Relaxed structures from a DFT study of gaseous HfF4; name: hafnium tetrafluoride

They can include metastable forms and fragments. An ion may have rearranged or come apart. Learned potentials proposed many of the starting structures.

The cation of HfF4 (4 F and 1 Hf atoms, charge +1, doublet), relaxed in ωB97X-D3(BJ):
5
pbc="F F F"
Hf -0.131 0.229 -0.151
F 1.256 -1.233 -0.072
F 0.449 1.979 0.02
F 0.017 -0.964 1.469
F -1.591 -0.011 -1.266

The anion of HfF4 (4 F and 1 Hf atoms, charge -1, doublet), relaxed in ωB97X-D3(BJ):
5
pbc="F F F"
Hf 0.011 -0.002 -0.007
F -0.533 1.858 -0.421
F 1.458 0.566 1.224
F -0.291 -1.715 0.942
F -0.645 -0.708 -1.739
